Relaxed structures from a DFT study of these cases:
- Zr in place of one Al atom in the top plane of the Al/Sc-terminated Al3Sc(111) surface
- Zr in place of one Al atom 2.5 Å below the Al/Sc-terminated Al3Sc(111) surface
- Zr in place of one Al atom 4.9 Å below the Al/Sc-terminated Al3Sc(111) surface

They can include metastable forms, forms that only their symmetry keeps from distorting, and reference structures, such as a clean host or a free molecule. Many lattices were held, and may come from another functional. Learned potentials proposed many of the starting structures, and made any amorphous part.

A slab (53 Al, 18 Sc and 1 Zr atoms), relaxed in rev-vdW-DF2 with the first 24 atoms held:
72
Lattice="10.0212 0 0 -5.0106 8.6786 0 0 0 25.3" pbc="T T F"
Sc 3.34 0 5.5
Al 8.351 0 5.5
Al 0.835 1.446 5.5
Al 5.846 1.446 5.5
Sc -1.67 2.893 5.5
Al 3.34 2.893 5.5
Al 0.835 4.339 5.5
Al 5.846 4.339 5.5
Al -1.67 5.786 5.5
Sc 3.34 5.786 5.5
Al -4.176 7.232 5.5
Al 0.835 7.232 5.5
Al 1.67 0 7.862
Sc 6.681 0 7.862
Al -0.835 1.446 7.862
Al 4.176 1.446 7.862
Sc 1.67 2.893 7.862
Al 6.681 2.893 7.862
Al -0.835 4.339 7.862
Al 4.175 4.339 7.862
Sc -3.34 5.786 7.862
Al 1.67 5.786 7.862
Al -0.835 7.232 7.862
Al 4.175 7.232 7.862
Sc -0.002 0.004 10.243
Al 5.017 0.004 10.241
Al 7.517 1.448 10.242
Al 2.502 1.452 10.238
Al 0.005 2.896 10.239
Sc 5.016 2.893 10.243
Al -2.505 4.345 10.239
Al 2.504 4.339 10.236
Sc 0.004 5.793 10.24
Al 5.017 5.786 10.238
Al -2.505 7.231 10.236
Al 2.506 7.239 10.242
Sc 3.336 0.002 12.612
Al 8.353 0.01 12.62
Al 0.829 1.44 12.613
Al 5.853 1.453 12.62
Sc -1.661 2.908 12.629
Al 3.336 2.891 12.6
Al 0.839 4.342 12.602
Al 5.843 4.331 12.613
Al -1.67 5.791 12.602
Sc 3.344 5.783 12.612
Al 0.84 7.24 12.608
Al 5.846 7.227 12.6
Sc 1.665 2.895 14.936
Sc -3.336 5.782 14.936
Al 1.682 0.001 14.999
Al 4.158 1.434 14.997
Al -0.84 4.332 15.02
Al 4.17 4.35 14.999
Al 1.705 5.777 15.012
Al 4.173 7.211 14.998
Al -0.86 7.258 15.012
Sc 1.664 8.669 14.964
Al 9.144 1.481 15.059
Al 6.731 2.874 15.059
Sc 5.002 2.902 17.309
Sc 0.01 5.804 17.307
Sc -4.999 8.675 17.309
Al 2.504 1.435 17.436
Al 5.001 5.779 17.436
Al 4.917 0.019 17.456
Al 0.038 2.908 17.497
Al -2.512 4.38 17.497
Al 2.497 4.364 17.505
Al -2.481 7.238 17.505
Al 2.567 7.161 17.455
Zr 7.502 1.424 17.662

A slab (53 Al, 18 Sc and 1 Zr atoms), relaxed in rev-vdW-DF2 with the first 24 atoms held:
72
Lattice="10.0212 0 0 -5.0106 8.6786 0 0 0 25.3" pbc="T T F"
Sc 3.34 0 5.5
Al 8.351 0 5.5
Al 0.835 1.446 5.5
Al 5.846 1.446 5.5
Sc -1.67 2.893 5.5
Al 3.34 2.893 5.5
Al 0.835 4.339 5.5
Al 5.846 4.339 5.5
Al -1.67 5.786 5.5
Sc 3.34 5.786 5.5
Al -4.176 7.232 5.5
Al 0.835 7.232 5.5
Al 1.67 0 7.862
Sc 6.681 0 7.862
Al -0.835 1.446 7.862
Al 4.176 1.446 7.862
Sc 1.67 2.893 7.862
Al 6.681 2.893 7.862
Al -0.835 4.339 7.862
Al 4.175 4.339 7.862
Sc -3.34 5.786 7.862
Al 1.67 5.786 7.862
Al -0.835 7.232 7.862
Al 4.175 7.232 7.862
Sc 0.003 0.004 10.243
Al 5.014 0.001 10.24
Al 7.514 1.443 10.228
Al 2.508 1.453 10.234
Al 0.012 2.903 10.239
Sc 5.012 2.898 10.243
Al 2.504 4.342 10.242
Al -2.503 4.355 10.239
Sc 0.005 5.795 10.246
Al 5.014 5.791 10.234
Al -2.503 7.232 10.242
Al 2.504 7.236 10.24
Sc 3.336 0.009 12.621
Al 5.838 1.433 12.614
Al 0.837 1.456 12.613
Al 3.338 2.9 12.602
Sc 8.331 2.859 12.576
Al 5.852 4.346 12.613
Sc 3.35 5.787 12.621
Al -4.169 7.234 12.602
Al 0.831 7.226 12.638
Al 3.332 8.666 12.614
Al 0.811 4.347 12.656
Al -1.652 5.769 12.656
Al 1.712 0 15.026
Sc 6.689 0.016 14.979
Al -0.81 1.429 14.984
Al 4.18 1.414 15.025
Sc 1.731 2.862 14.971
Al 6.652 2.907 14.984
Al 4.154 4.377 15.026
Sc 6.622 5.823 14.971
Al 4.144 7.22 15.025
Zr -0.857 4.302 15.149
Al 1.685 5.789 15.07
Al -0.841 7.247 15.07
Sc 4.996 2.914 17.305
Sc -4.985 8.677 17.305
Al 4.973 0.055 17.518
Al 2.522 1.435 17.524
Al 7.566 1.534 17.501
Al 2.514 4.374 17.549
Al 4.992 5.795 17.525
Sc 0.038 5.853 17.485
Al 2.57 7.228 17.517
Al -2.481 7.257 17.549
Al 0.048 2.86 17.554
Al 7.463 4.365 17.554

A slab (53 Al, 18 Sc and 1 Zr atoms), relaxed in rev-vdW-DF2 with the first 24 atoms held:
72
Lattice="10.0212 0 0 -5.0106 8.6786 0 0 0 25.3" pbc="T T F"
Sc 3.34 0 5.5
Al 8.351 0 5.5
Al 0.835 1.446 5.5
Al 5.846 1.446 5.5
Sc -1.67 2.893 5.5
Al 3.34 2.893 5.5
Al 0.835 4.339 5.5
Al 5.846 4.339 5.5
Al -1.67 5.786 5.5
Sc 3.34 5.786 5.5
Al -4.176 7.232 5.5
Al 0.835 7.232 5.5
Al 1.67 0 7.862
Sc 6.681 0 7.862
Al -0.835 1.446 7.862
Al 4.176 1.446 7.862
Sc 1.67 2.893 7.862
Al 6.681 2.893 7.862
Al -0.835 4.339 7.862
Al 4.175 4.339 7.862
Sc -3.34 5.786 7.862
Al 1.67 5.786 7.862
Al -0.835 7.232 7.862
Al 4.175 7.232 7.862
Sc 10.011 0.005 10.245
Al 7.515 1.447 10.244
Sc 4.984 2.847 10.204
Al 0 2.895 10.236
Al 2.507 4.339 10.244
Sc 0.009 5.78 10.245
Al 2.507 7.233 10.236
Al 2.483 1.443 10.252
Al 7.493 4.342 10.28
Al 5.024 5.767 10.28
Al -2.515 7.215 10.261
Al 0.009 8.658 10.252
Sc 3.344 0.006 12.636
Al 0.843 1.416 12.635
Al 5.86 1.413 12.602
Sc -1.608 2.846 12.646
Al 3.304 2.888 12.602
Al 0.825 4.338 12.626
Sc 3.268 5.816 12.646
Al 0.805 7.224 12.635
Al 3.344 8.669 12.626
Zr 5.828 4.308 12.722
Al -1.691 5.783 12.654
Al 5.854 7.213 12.654
Al 1.704 0.028 15.039
Al 4.181 1.456 15.036
Sc 1.66 2.897 14.976
Al -0.845 4.314 15.05
Al -0.828 7.276 15.038
Sc 1.679 8.673 14.976
Al -0.84 1.462 15.058
Al 6.758 2.89 15.101
Al 4.134 4.405 15.1
Sc -3.31 5.839 15.141
Al 1.685 5.789 15.059
Al 4.158 7.212 15.05
Sc -0.014 5.787 17.325
Sc -5.004 8.668 17.325
Sc 5.009 2.891 17.354
Al 2.505 1.43 17.547
Al -0.011 2.89 17.531
Al 2.507 7.222 17.53
Al -0.015 8.671 17.547
Al 7.526 1.458 17.581
Al -2.472 4.302 17.581
Al 2.51 4.354 17.582
Al 4.961 5.796 17.581
Al -2.483 7.272 17.628
